Relaxed surfaces of ZnInAsSe (P-4m2)

Miller indices refer to the conventional cell with roughly a = 4.2 Å, c = 11.7 Å. A slab's termination, or an adsorbate's site, needn't be the most stable one. Unless it was free, the lattice is the bulk crystal's, which may come from another functional.

A (001) slab (4 As, 4 In, 4 Se and 4 Zn atoms), relaxed in r2SCAN+rVV10:
16
Lattice="5.9347 0 0 0 5.9347 0 0 0 25.9109" pbc="T T F"
Se 4.336 1.599 8.428
Se 1.599 4.336 8.428
Zn 0 0 8.473
In 2.967 0 10.196
In 0 2.967 10.196
As 1.467 1.467 11.663
As 4.468 4.468 11.663
Zn 2.967 2.967 12.923
Zn 0 0 12.988
As 4.434 1.5 14.248
As 1.5 4.434 14.248
In 2.967 0 15.714
In 0 2.967 15.714
Zn 2.967 2.967 17.438
Se 1.369 1.369 17.483
Se 4.566 4.566 17.483

A (001) slab (2 As, 2 In, 2 Se and 2 Zn atoms), relaxed in r2SCAN+rVV10 with the first 3 atoms held:
8
Lattice="4.1965 0 0 0 4.1965 0 0 0 24.1809" pbc="T T F"
Zn 0 0 9.915
As 2.098 0 11.205
In 2.098 2.098 12.661
In 2.098 2.098 7.13
As 0 2.098 8.594
Se 0 2.098 14.268
Zn 0 0 15.741
Se 2.098 0 16.916

A (114) slab (10 As, 10 In, 10 Se and 10 Zn atoms), relaxed in r2SCAN+rVV10:
40
Lattice="5.9347 0 0 0 16.5762 0 0 0 22.8491" pbc="T T F"
As 4.436 3.834 6.834
As 4.681 16.435 6.865
Se 4.371 12.119 7.229
Se 4.478 8.188 7.409
Zn 3.337 1.722 7.572
In 3.307 5.895 7.734
In 3.198 14.566 7.701
Zn 3.261 10.192 7.997
As 1.394 1.663 9.044
In 5.847 3.749 9.025
Zn 5.735 16.312 9.099
Se 1.348 10.025 9.434
Se 1.344 6.061 9.493
Zn 5.787 8.07 9.466
In 5.802 12.337 9.461
As 1.365 14.42 9.468
In 2.839 1.635 11.166
As 4.402 16.188 11.219
Se 4.361 3.954 11.36
Zn 2.909 5.952 11.425
Zn 2.861 14.24 11.425
Se 4.361 7.951 11.489
As 4.402 12.292 11.63
In 2.839 10.27 11.683
Se 1.348 1.88 13.415
Zn 5.787 3.834 13.384
Se 1.344 5.843 13.356
As 1.365 14.061 13.381
In 5.802 16.143 13.388
Zn 5.735 12.168 13.75
In 5.847 8.155 13.824
As 1.394 10.242 13.805
Zn 3.261 1.713 14.852
In 3.307 6.009 15.115
In 3.198 13.914 15.149
Zn 3.337 10.183 15.278
Se 4.478 3.716 15.44
Se 4.371 16.362 15.62
As 4.436 8.07 16.015
As 4.681 12.046 15.984

A (100) slab (6 As, 6 In, 6 Se and 6 Zn atoms), relaxed in r2SCAN+rVV10 with the first 8 atoms held:
24
Lattice="4.1965 0 0 0 11.5709 0 0 0 24.8313" pbc="T T F"
Zn 0 0 11.367
As 2.098 4.495 11.367
Zn 0 5.785 11.367
Se 2.098 10.261 11.367
Se 0 1.31 13.465
In 2.098 3.04 13.465
As 0 7.076 13.465
In 2.098 8.531 13.465
As 2.098 4.234 6.822
Se 2.098 10.236 7.126
Zn 0 5.282 7.507
Zn 0 11.236 7.783
In 2.098 3.173 9.121
In 2.098 8.509 9.15
As 0 7.048 9.255
Se 0 1.424 9.416
Zn 0 11.569 15.533
As 2.098 4.586 15.582
Se 2.098 10.254 15.571
Zn 0 5.917 15.657
In 2.098 2.628 17.158
In 2.098 8.215 17.303
Se 0 1.142 17.738
As 0 6.949 17.946

A (113) slab (20 As, 20 In, 20 Se and 20 Zn atoms), relaxed in r2SCAN+rVV10:
80
Lattice="5.9347 0 0 0 29.1982 0 0 0 26.0994" pbc="T T F"
As 1.743 2.474 6.952
Se 1.522 27.366 7.746
Zn 0.054 3.841 7.786
As 3.823 17.923 7.925
In 0.377 0.583 8.006
Se 4.347 13.113 8.117
In 3.132 15.462 8.502
Se 1.736 23.448 8.534
In 2.788 7.072 8.575
In 0.265 21.139 8.62
Se 4.542 9.177 8.696
Zn 0.498 25.469 8.769
As 4.232 4.807 9.02
Zn 3.304 11.171 9.076
As 1.784 18.842 9.1
Zn 2.82 2.741 9.192
As 4.395 0.839 9.687
Zn 5.664 17.421 9.667
In 3.014 27.876 9.904
As 1.226 15.502 10.199
Se 4.461 25.575 10.161
In 5.82 13.33 10.352
Se 1.392 11.109 10.552
Zn 3.008 23.545 10.584
Zn 5.783 9.099 10.762
Se 1.401 7.212 11.048
Se 4.571 21.676 11
In 5.811 4.988 11.084
As 1.37 2.883 11.232
In 2.984 19.539 11.334
Zn 5.851 0.931 11.685
As 4.44 17.485 11.775
As 1.496 28.222 11.971
Zn 2.865 15.592 12.107
In 0.046 26.146 12.322
As 4.363 13.654 12.45
Se 1.51 23.853 12.581
Se 4.343 9.316 12.783
In 2.863 11.602 12.8
Zn 2.832 7.361 13.05
Zn 5.903 21.961 13.05
In 2.863 3.121 13.299
Se 4.343 5.407 13.316
Se 1.51 20.068 13.519
As 4.363 1.069 13.65
In 0.046 17.775 13.777
Zn 2.865 28.33 13.993
As 1.496 15.699 14.129
As 4.44 26.436 14.325
Zn 5.851 13.792 14.414
In 2.984 24.382 14.765
As 1.37 11.84 14.868
In 5.811 9.735 15.016
Se 1.401 7.51 15.051
Se 4.571 22.245 15.099
Zn 5.783 5.624 15.337
Se 1.392 3.613 15.547
Zn 3.008 20.376 15.516
In 5.82 1.393 15.747
Se 4.461 18.346 15.938
As 1.226 28.419 15.901
In 3.014 16.045 16.195
As 4.395 13.884 16.412
Zn 5.664 26.5 16.432
Zn 2.82 11.982 16.907
Zn 3.304 3.551 17.024
As 1.784 25.079 16.999
As 4.232 9.916 17.08
Zn 0.498 18.452 17.33
Se 4.542 5.546 17.404
In 2.788 7.651 17.524
In 0.265 22.782 17.48
Se 1.736 20.473 17.566
In 3.132 28.459 17.597
Se 4.347 1.61 17.982
In 0.377 14.14 18.093
As 3.823 25.999 18.175
Zn 0.054 10.882 18.313
Se 1.522 16.555 18.353
As 1.743 12.249 19.147
